Relaxed structures: amorphous Hf76Al24 oxynitride with 16% N

A learned potential made each cell by melting and quenching, and DFT then relaxed it at 0 K.

A cell of the glass, with its volume free (Al8Hf28N10O53), relaxed in r2SCAN+rVV10:
99
Lattice="10.5603 0 0 0 10.5603 0 0 0 10.5603" pbc="T T T"
O 9.783 8.675 0.126
N 1.58 9.668 0.194
Hf 0.114 3.627 0.426
O 1.053 1.772 0.458
Hf 6.044 3.423 0.459
O 7.485 4.844 0.638
O 6.701 8.798 0.777
O 4.244 10.441 0.843
O 1.98 4.211 0.957
O 4.055 2.492 1.153
Hf 10.347 0.242 1.254
Al 8.418 8.618 1.262
N 4.264 7.541 1.619
Hf 2.58 9.055 1.862
O 8.477 7.071 2.047
O 1.345 7.485 1.95
O 9.809 4.435 2.068
Al 8.302 5.331 2.08
O 9.449 1.859 2.166
Al 5.595 8.802 2.326
O 6.45 2.629 2.381
Hf 4.892 1.115 2.532
N 8.991 9.782 2.61
O 6.452 10.448 2.591
Hf 2.837 3.464 2.738
O 4.68 4.783 2.716
O 1.101 10.196 2.835
Al 3.746 6.291 2.917
O 2.233 5.318 3.17
O 4.147 9.695 3.241
Hf 7.939 0.999 3.437
O 3.175 1.502 3.418
O 1.055 2.694 3.401
Al 9.977 3.318 3.436
N 7.529 5.259 3.745
O 6.081 7.989 3.808
Al 10.343 9.393 3.861
Hf 5.84 3.839 4.145
Hf 7.882 7.248 4.072
O 8.557 2.786 4.368
Hf 0.949 6.315 4.353
O 3.216 7.176 4.391
O 5.82 1.677 4.499
O 10.273 4.771 4.611
N 10.024 7.749 4.627
Hf 1.616 1.047 4.672
O 10.201 0.372 4.836
O 3.815 3.558 4.836
Hf 3.893 8.873 5.113
O 2.047 9.674 5.071
O 7.731 0.291 5.438
Hf 8.366 4.402 5.711
N 6.382 4.466 5.998
O 7.849 7.002 6.075
O 3.707 0.681 6.195
Al 9.246 0.323 6.322
N 1.332 2.39 6.272
O 1.216 6.387 6.336
O 5.581 9.262 6.293
Hf 5.917 0.754 6.36
Hf 3.288 2.795 6.66
Hf 9.85 7.241 6.936
O 8.45 2.685 6.974
O 4.821 6.603 7.124
O 3.117 8.598 7.094
O 9.584 9.316 7.085
O 5.269 2.442 7.308
N 9.455 5.091 7.397
Hf 6.511 7.714 7.512
Hf 10.489 3.152 7.614
O 3.375 4.627 7.6
Hf 2.785 6.721 7.581
Al 3.063 10.253 7.554
Hf 5.541 4.556 7.779
O 9.838 1.066 7.853
O 6.936 0.145 8.175
O 1.647 0.186 8.412
O 8.459 7.384 8.515
O 0.643 7.854 8.499
O 6.508 6.073 8.812
O 4.186 0.057 8.855
Hf 8.016 1.797 8.884
O 3.092 2.414 8.917
Hf 10.465 9.828 8.885
O 6.951 3.617 9.034
O 0.988 4.023 9.061
O 5.442 8.364 9.132
Hf 8.42 5.38 9.222
O 9.312 3.221 9.573
Hf 2.91 4.242 9.734
N 2.767 6.558 9.652
Hf 5.821 10.193 9.926
O 9.177 0.447 10.125
Hf 2.732 0.85 10.183
N 4.795 4.774 10.179
Hf 4.75 6.804 10.299
O 6.542 1.494 10.419
O 10.099 5.756 10.415
Hf 0.828 7.279 10.521

A cell of the glass, with its volume free (Al10Hf27N10O54), relaxed in r2SCAN+rVV10:
101
Lattice="10.648 0 0 0 10.648 0 0 0 10.648" pbc="T T T"
N 2.324 7.899 0.048
O 10.155 7.195 0.053
Hf 8.851 5.481 0.274
O 3.362 10.174 0.386
Hf 10.257 1.248 0.489
Hf 3.111 4.076 0.527
N 10.616 9.916 0.748
Hf 5.643 6.048 0.79
O 10.384 4.563 1.098
Hf 1.159 6.437 1.105
N 1.435 2.034 1.156
O 4.084 2.07 1.536
O 3.69 6.364 1.538
O 8.346 8.756 1.521
Hf 3.534 8.508 1.639
O 5.586 7.925 1.784
O 7.405 5.661 1.9
O 9.491 1.817 2.208
N 2 4.751 2.243
Al 2.612 1.204 2.355
O 4.818 4.428 2.425
O 7.098 3.035 2.528
O 1.556 8.119 2.48
Hf 10.163 8.881 2.518
O 6.612 0.397 2.65
Hf 0.555 3.378 2.601
Al 5.351 2.751 2.684
O 10.033 6.844 2.672
Al 7.924 1.529 2.925
Hf 7.292 7.729 2.927
N 3.32 10.228 3.005
Al 7.865 4.5 3.325
O 9.649 4.272 3.638
Hf 3.45 5.469 3.562
O 0.448 10.301 3.62
O 2.012 2.141 3.816
Hf 5.219 10.537 3.953
O 3.357 7.466 4.115
O 8.573 8.933 4.06
O 7.851 6.179 4.196
O 6.026 8.612 4.279
N 4.997 1.949 4.381
Hf 2.045 9.12 4.375
O 8.425 1.424 4.641
Hf 10.115 6.116 4.584
O 1.339 5.466 4.804
O 7.346 3.773 4.913
O 5.275 5.916 4.937
Al 3.325 2.38 5.044
O 0.351 7.927 5.149
Hf 10.181 0.517 5.215
O 3.358 4.113 5.195
O 3.812 9.553 5.486
Al 7.609 9.275 5.601
O 6.417 0.003 5.721
Hf 4.74 7.672 5.733
Hf 6.712 2.085 5.883
Hf 6.918 5.367 6.012
O 1.317 10.112 6.085
Al 2.306 5.101 6.214
O 9.031 5.63 6.254
O 6.824 7.731 6.445
N 9.149 10.019 6.506
O 2.986 1.581 6.593
O 10.637 1.762 6.72
O 3.309 6.36 6.898
O 5.921 3.705 6.982
Hf 0.191 8.606 7.151
Hf 3.393 10.156 7.383
O 1.486 4.186 7.474
O 0.38 6.628 7.694
O 4.685 8.398 7.692
N 7.44 1.73 7.876
Al 9.099 6.137 7.905
Hf 1.625 2.241 7.995
Hf 9.304 0.879 8.107
O 7.18 5.642 8.084
N 2.095 8.712 8.141
O 8.781 7.814 8.327
O 4.893 0.296 8.545
Hf 6.528 7.654 8.569
Al 0.752 5.229 8.729
O 10.389 9.786 8.836
O 2.333 0.535 8.905
Hf 3.119 7.083 8.901
Hf 6.43 3.521 9.012
Al 6.674 0.539 9.147
O 9.713 4.985 9.076
O 0.013 1.998 9.244
O 6.993 9.44 9.329
O 3.028 2.844 9.486
O 4.945 7.022 9.752
O 8.528 0.506 10.047
N 2.033 5.418 9.988
Hf 1.541 9.595 10.004
Hf 3.987 1.208 10.162
O 5.926 1.831 10.152
Hf 8.902 8.897 10.203
O 7.74 3.97 10.327
O 4.991 4.442 10.303
O 7.389 6.959 10.389

A cell of the glass, with its volume free (Al8Hf28N10O53), relaxed in r2SCAN+rVV10:
99
Lattice="10.6795 0 0 0 10.6795 0 0 0 10.6795" pbc="T T T"
O 9.031 4.083 0.063
O 1.059 4.563 0.09
Hf 5.324 9.19 0.28
O 7.322 9.57 0.346
N 4.081 0.028 0.678
O 6.355 3.319 0.697
N 7.255 6.256 1.017
Hf 2.762 4.155 1.232
Hf 8.441 7.947 1.226
O 9.874 9.634 1.162
Al 8.674 5.168 1.421
N 9.984 6.555 1.459
N 0.03 1.831 1.554
O 4.511 5.208 1.562
O 1.779 10.345 1.612
N 3.805 2.396 1.772
O 2.265 6.096 2.009
Al 0.152 0.082 2.074
O 4.977 8.397 2.098
Al 3.135 0.699 2.175
Hf 5.904 2.169 2.338
O 6.102 0.172 2.949
O 9.357 4.423 2.872
Hf 4.052 6.719 2.893
O 8.08 1.667 3.004
O 1.348 3.956 2.967
Hf 0.479 5.833 2.995
Hf 9.85 2.544 3.181
O 8.342 8.673 3.151
Al 4.967 9.448 3.644
O 3.755 0.057 3.722
O 6.172 3.494 3.667
O 1.112 7.609 3.789
N 10.305 10.636 3.851
O 5.773 6.433 4.032
O 1.951 1.681 4.124
Hf 7.793 10.545 4.093
O 3.672 8.17 4.302
Hf 10.095 8.546 4.303
O 3.368 5.41 4.42
O 9.24 6.66 4.649
O 6.283 9.128 4.797
O 3.926 2.942 4.934
Hf 2.04 3.648 4.906
Hf 5.257 4.61 4.959
Al 0.747 0.769 5.104
Al 3.532 1.201 5.06
O 10.573 2.54 5.18
O 0.951 5.446 5.239
Hf 7.236 7.334 5.322
Hf 2.359 7.332 5.568
O 8.692 9.174 5.658
O 7.718 0.99 5.803
O 6.962 5.295 5.846
O 2.256 0.465 6.226
O 0.481 8.156 6.202
O 4.797 0.692 6.266
Hf 10.055 5.773 6.471
O 10.46 0.402 6.625
Hf 9.233 2.131 6.735
O 8.955 4.153 6.703
O 3.174 8.658 6.922
O 2.154 3.321 7.031
O 5.201 3.976 7.046
O 3.338 6.16 6.951
O 8.743 7.205 7.106
O 6.253 7.368 7.171
Al 7.056 4.254 7.259
Al 3.733 10.295 7.261
Hf 6.458 0.54 7.507
Hf 9.819 9.113 7.468
O 7.438 2.51 7.733
Hf 3.538 4.438 8.03
Hf 1.292 1.122 8.098
O 5.325 9.673 8.093
O 0.239 5.895 8.23
Hf 4.484 7.622 8.167
O 8.194 10.259 8.173
O 10.326 2.415 8.405
N 3.051 0.322 8.781
Hf 7.603 6.922 8.782
N 7.083 4.901 8.996
N 0.318 10.188 9.059
O 5.86 1.503 9.295
O 4.189 5.946 9.282
N 9.185 7.921 9.689
Hf 7.485 2.921 9.803
O 5.986 7.491 9.794
O 3.743 8.539 9.864
O 1.795 2.04 9.987
O 3.832 3.709 9.981
Hf 3.961 1.631 10.116
Hf 9.097 10.24 10.104
Hf 0.182 6.488 10.167
O 8.797 1.517 10.287
Hf 2.138 9.7 10.306
O 1.423 7.861 10.356
Hf 10.657 2.801 10.476
Hf 5.699 5.393 10.637

A cell of the glass, with its volume free (Al9Hf28N11O53), relaxed in r2SCAN+rVV10:
101
Lattice="10.6138 0 0 0 10.6138 0 0 0 10.6138" pbc="T T T"
Hf 0.876 5.135 0.027
Hf 5.582 6.99 0.062
N 1.525 7.095 0.185
Hf 0.257 9.052 0.196
O 4.151 5.438 0.276
O 9.662 5.728 0.521
N 7.126 5.806 0.751
O 5.243 0.161 0.895
N 6.912 8.581 0.96
O 0.395 0.812 1.076
O 10.138 3.238 1.223
Al 6.478 1.42 1.368
O 5.945 3.154 1.356
Hf 4.054 3.812 1.534
Hf 8.105 4.117 1.562
Hf 8.477 7.231 1.64
O 4.442 7.738 1.689
Hf 2.305 0.415 1.797
O 8.273 1.692 1.822
O 1.763 9.074 1.8
Hf 2.559 7.043 1.925
Al 5.385 9.277 1.943
O 1.64 5.14 1.962
O 9.86 8.685 2.077
O 3.262 2.13 2.454
Hf 10.139 1.818 2.734
O 9.269 5.369 2.804
O 4.109 5.079 2.975
O 3.798 10.074 2.973
O 6.102 1.175 3.245
O 1.203 7.18 3.521
N 0.973 0.543 3.553
O 7.918 7.115 3.583
O 5.837 8.91 3.638
O 7.691 3.711 3.684
Hf 0.51 5.222 3.736
Hf 0.462 9.141 3.7
O 0.571 3.214 3.789
Hf 4.092 1.254 4.156
Al 8.095 5.427 4.353
Al 4.174 8.905 4.419
Hf 7.007 2.108 4.736
O 9.244 1.54 4.83
O 3.869 7.137 4.75
Hf 7.375 8.584 4.814
Hf 4.718 5.066 4.9
O 2.174 9.052 4.936
O 9.444 9.205 4.934
N 5.051 2.914 4.988
O 9.668 5.396 5.244
O 7.35 0.042 5.446
Hf 0.841 1.892 5.361
O 1.763 5.514 5.439
N 6.546 5.648 5.382
Al 2.283 7.322 5.631
N 4.419 10.297 5.6
N 2.757 1.613 5.762
Al 9.161 0.066 5.996
O 0.394 0.214 6.462
N 6.425 8.296 6.528
O 0.267 3.398 6.599
O 0.723 7.491 6.59
Hf 2.534 10.197 6.741
O 4.343 4.715 6.923
Hf 0.207 5.52 6.913
O 6.332 1.837 7.013
Hf 4.262 2.495 6.971
Hf 5.933 10.236 6.966
O 3.12 8.214 7.088
Hf 6.139 6.423 7.317
O 9.182 6.61 7.585
O 8.66 9.851 7.57
Hf 10.063 8.473 7.893
O 3.92 0.484 8.053
O 2.632 3.018 8.117
Al 10.29 2.966 8.142
O 8.826 2.068 8.239
O 7.124 4.805 8.219
O 1.911 5.713 8.615
O 4.595 6.523 8.729
Hf 6.973 2.804 8.8
O 10.248 4.622 8.815
N 1.155 9.221 8.879
O 4.981 3.072 9.027
Hf 3.665 4.683 8.951
Hf 2.614 7.751 9.01
O 5.979 10.033 8.955
O 6.952 7.348 9.077
O 0.489 2.035 9.356
Hf 8.492 5.849 9.436
Al 2.204 2.149 9.59
Hf 7.665 9.315 9.808
Al 4.43 10.486 9.821
N 9.351 7.907 9.861
O 3.967 8.778 10.003
O 7.201 1.319 10.235
O 8.251 3.628 10.209
O 9.303 10.355 10.326
O 2.944 0.82 10.456
Hf 9.343 1.714 10.461
O 2.502 3.615 10.577

A cell of the glass, with its volume free (Al8Hf28N10O53), relaxed in r2SCAN+rVV10:
99
Lattice="10.6567 0 0 0 10.6567 0 0 0 10.6567" pbc="T T T"
O 9.034 7.664 0.005
Hf 1.909 0.901 0.085
O 2.334 9.552 0.095
Hf 7.562 8.999 0.205
O 4.012 1.343 0.53
Hf 10.523 3.865 0.577
O 6.518 7.388 0.871
Hf 7.805 1.186 0.96
Hf 8.115 5.995 0.967
O 0.717 2.091 1.121
Hf 5.433 3.611 1.168
O 1.728 4.613 1.271
O 6.399 10.324 1.297
O 4.243 5.319 1.512
O 0.452 8.344 1.51
O 8.882 10.104 1.484
N 8.989 2.612 1.814
O 9.836 5.247 1.953
Hf 2.348 8.794 2.049
O 4.407 8.952 1.986
Hf 4.742 0.387 2.138
Hf 5.071 7.047 2.146
N 6.87 4.803 2.176
O 6.401 2.011 2.306
O 2.582 0.177 2.37
O 8.452 7.53 2.535
O 2.85 6.903 2.736
O 4.196 3.156 2.815
Al 10.428 2.052 2.876
Hf 2.75 4.646 2.959
Hf 9.908 9.108 2.995
O 10.507 0.381 3.406
Hf 7.817 3.431 3.403
O 1.443 2.317 3.597
Al 10.279 5.56 3.623
O 1.305 9.151 3.789
Al 1.594 0.431 3.891
O 6.003 7.204 3.97
O 10.422 7.243 4.124
O 4.619 0.788 4.155
O 9.729 2.986 4.307
N 1.24 5.075 4.257
Hf 7.976 7.259 4.42
Al 4.583 2.546 4.452
O 8.648 5.218 4.473
Hf 1.976 7.263 4.722
O 8.794 9.053 4.779
O 6.292 2.957 4.975
N 3.521 8.658 4.986
O 3.645 6.008 5.242
Hf 1.144 3.295 5.382
N 3.242 3.319 5.458
O 2.177 0.659 5.559
Hf 4.959 7.541 5.775
Hf 4.07 10.418 5.889
O 5.936 9.295 6.23
Al 8.982 5.108 6.326
O 8.612 6.861 6.36
O 1.131 7.542 6.482
Hf 9.86 8.549 6.614
Al 6.5 2.482 6.722
Hf 4.181 4.634 6.766
N 0.003 4.674 6.93
O 5.823 5.944 6.938
N 5.203 1.082 7.129
O 7.862 4.022 7.105
O 0.487 2.041 7.157
O 0.23 10.222 7.188
Al 1.692 0.606 7.338
O 8.492 9.755 7.446
O 2.86 9.891 7.583
O 7.717 1.556 7.662
O 4.374 7.795 7.757
O 5.513 3.429 7.941
Hf 6.553 10.301 7.912
Hf 1.072 6.223 7.995
N 2.973 5.299 8.137
Al 0.199 3.404 8.245
Hf 9.524 0.629 8.331
O 10.179 7.636 8.396
Hf 5.779 6.713 8.85
N 2.452 1.529 8.896
O 6.787 8.394 9.01
Hf 4.446 1.834 9.094
Hf 7.667 3.657 9.076
Hf 3.503 8.853 9.172
O 9.596 2.59 9.272
O 4.967 10.306 9.336
O 0.951 4.384 9.527
O 7.966 0.09 9.764
N 1.747 7.173 9.763
O 0.15 10.555 9.824
O 6.644 5.231 9.94
Hf 0.217 8.458 10.14
O 4.153 3.705 10.199
O 8.99 4.775 10.215
O 4.307 7.051 10.233
Hf 2.911 5.378 10.253
O 6.623 2.451 10.366

A cell of the glass, with its volume free (Al10Hf27N10O54), relaxed in r2SCAN+rVV10:
101
Lattice="10.6504 0 0 0 10.6504 0 0 0 10.6504" pbc="T T T"
Al 2.399 0.499 0.238
Hf 9.896 1.34 0.198
Al 6.731 1.736 0.171
O 0.977 7.803 0.238
O 8.209 2.677 0.317
Hf 4.608 6.248 0.284
O 7.524 5.021 0.375
O 2.546 5.878 0.626
Hf 5.626 9.287 0.604
Hf 2.037 3.663 0.674
N 0.083 3.131 0.772
O 7.103 0.118 0.872
Hf 8.304 6.968 0.936
O 9.991 5.592 1.125
N 2.818 1.999 1.317
O 4.328 7.88 1.514
O 6 2.443 1.671
O 5.362 5.419 1.935
N 6.971 8.351 1.918
O 1.914 10.375 1.905
O 9.778 0.589 2.043
Hf 0.924 6.548 1.992
Hf 7.124 4.111 2.237
Hf 8.341 9.821 2.238
O 1.562 4.595 2.37
O 4.808 10.459 2.355
O 9.688 7.972 2.5
Al 10.552 3.844 2.653
Hf 3.23 9.162 2.729
N 7.743 5.962 2.905
O 8.863 3.282 3.058
Hf 2.239 1.396 3.177
Hf 5.995 7.074 3.187
Hf 5.61 1.389 3.384
O 2.163 7.431 3.364
N 7.588 0.468 3.679
O 0.56 2.376 3.682
O 10.492 5.459 3.699
O 3.809 2.389 4.047
Hf 9.339 1.545 4.204
Hf 9.022 6.934 4.197
O 4.462 8.253 4.169
O 6.306 3.409 4.259
O 2.789 10.37 4.343
Al 3.373 6.776 4.641
O 4.911 5.78 4.662
N 7.408 8.129 4.689
O 2.474 5.227 4.883
O 5.337 0.249 5.068
Al 0.784 5.574 5.217
Hf 4.146 3.972 5.356
Hf 7.088 10.039 5.429
O 9.897 10.478 5.418
N 10.558 7.223 5.743
O 8.106 5.795 5.824
Hf 3.984 9.537 5.93
N 8.633 2.293 5.973
Hf 7.407 3.854 6.072
Al 6.894 7.325 6.322
O 3.268 7.533 6.275
N 0.131 4.583 6.546
Hf 0.288 9.088 6.527
O 5.773 8.762 6.568
O 5.589 3.378 6.833
O 2.067 9.878 6.839
O 2.925 2.634 6.883
O 0.751 1.458 7.206
O 3.602 4.913 7.203
O 7.754 10.54 7.2
O 5.864 6.263 7.301
O 4.189 0.27 7.418
Al 2.455 0.917 7.445
Al 4.135 6.542 7.444
Hf 9.704 6.104 7.504
Hf 9.404 1.161 7.559
O 8.045 7.639 7.684
Hf 1.082 3.436 7.82
O 8.182 4.502 8.065
O 9.966 9.76 8.16
O 0.52 7.71 8.369
Hf 4.274 3.296 8.476
O 10.081 2.657 8.913
Hf 7.835 9.391 8.866
O 0.302 5.095 9.037
Hf 6.931 5.913 9.021
Al 4.568 0.365 9.127
O 3.576 7.006 9.055
O 2.883 1.393 9.176
O 2.525 4.066 9.342
O 5.99 9.932 9.311
O 8.512 0.696 9.412
O 5.489 1.897 9.544
Hf 1.712 6.492 9.489
O 5.234 4.792 9.574
O 8.909 6.348 9.593
Al 0.058 8.992 9.791
Hf 9.347 4.282 10.192
N 6.294 7.411 10.25
O 0.739 10.639 10.225
O 3.804 10.111 10.502
O 9.046 8.862 10.561
